Relaxed structures: Hg0.4375Zn0.5625Te/Hg0.375Cd0.625Se0.625Te0.375 on CdTe(001)

Each layer is strained to the substrate's lattice, and an alloy is one quasirandom cell.

A superlattice of the two layers (Cd15Hg19Se14Te34Zn14), relaxed in r2SCAN:
96
Lattice="9.232 0 0 0 9.232 0 0 0 35.5912" pbc="T T T"
Zn 4.642 4.727 0.801
Hg 9.189 4.651 0.768
Zn 4.649 9.123 0.846
Hg 9.173 9.198 0.751
Te 2.402 4.727 2.213
Te 2.38 9.112 2.237
Te 6.816 4.629 2.309
Te 6.837 9.219 2.354
Hg 2.37 2.314 3.72
Zn 6.886 2.331 3.708
Zn 2.339 6.904 3.711
Zn 6.892 6.903 3.721
Te 9.231 6.817 5.047
Te 9.121 2.408 5.143
Te 4.614 6.923 5.156
Te 4.749 2.305 5.28
Zn 9.192 4.646 6.587
Zn 4.647 4.651 6.596
Zn 4.647 9.192 6.601
Hg 9.172 9.191 6.613
Te 2.316 4.612 7.915
Te 2.42 0.009 8.014
Te 6.907 4.733 8.042
Te 6.787 9.125 8.152
Hg 2.411 2.348 9.605
Hg 6.858 2.352 9.612
Hg 2.415 6.893 9.594
Zn 6.854 6.897 9.6
Te 9.132 6.925 10.963
Te 0.018 2.299 11.112
Te 4.744 6.903 11.227
Te 4.624 2.319 11.354
Hg 9.165 4.664 12.64
Zn 4.654 4.647 12.699
Zn 4.649 9.193 12.679
Hg 9.181 9.174 12.664
Te 2.399 4.734 14.088
Te 2.411 9.107 14.119
Te 6.819 4.605 14.24
Te 6.811 9.223 14.23
Hg 2.341 2.322 15.594
Zn 6.884 2.293 15.634
Zn 2.371 6.9 15.602
Zn 6.876 6.917 15.612
Te 0.002 6.885 16.903
Te 9.123 2.318 17.043
Te 4.626 6.898 17.072
Te 4.727 2.325 17.163
Hg 0.028 9.159 18.56
Cd 9.129 4.657 18.652
Cd 4.616 9.201 18.703
Cd 4.717 4.642 18.796
Te 2.26 4.637 20.218
Se 6.972 4.645 20.226
Te 6.977 9.206 20.24
Te 2.274 9.208 20.269
Hg 7.009 2.384 21.716
Cd 2.167 2.328 21.826
Hg 6.979 6.854 21.78
Cd 2.271 6.899 21.911
Te 4.628 2.361 23.238
Se 4.641 6.874 23.191
Se 9.19 2.325 23.305
Se 9.213 6.91 23.301
Hg 4.682 9.138 24.622
Hg 9.206 4.623 24.718
Hg 9.175 9.228 24.745
Cd 4.643 4.743 24.778
Se 2.325 4.661 26.122
Se 6.914 4.65 26.166
Te 2.338 9.204 26.21
Se 6.899 9.197 26.167
Cd 6.835 2.308 27.477
Cd 2.409 2.455 27.592
Cd 6.93 6.922 27.588
Cd 2.303 6.791 27.707
Se 4.657 2.357 29.021
Te 9.203 2.367 29.025
Se 4.652 6.878 29.016
Se 9.198 6.875 29.019
Cd 4.61 9.231 30.322
Cd 4.732 4.623 30.491
Hg 0.051 9.159 30.459
Cd 9.112 4.731 30.599
Te 2.337 4.655 32.018
Te 2.369 9.193 32.034
Te 6.901 9.216 31.971
Se 6.89 4.638 32.061
Hg 6.915 2.348 33.518
Hg 6.824 6.894 33.545
Cd 2.241 2.318 33.576
Cd 2.387 6.91 33.703
Se 9.204 6.917 34.888
Se 9.203 2.316 34.963
Te 4.605 2.305 35.158
Se 4.646 6.926 35.167
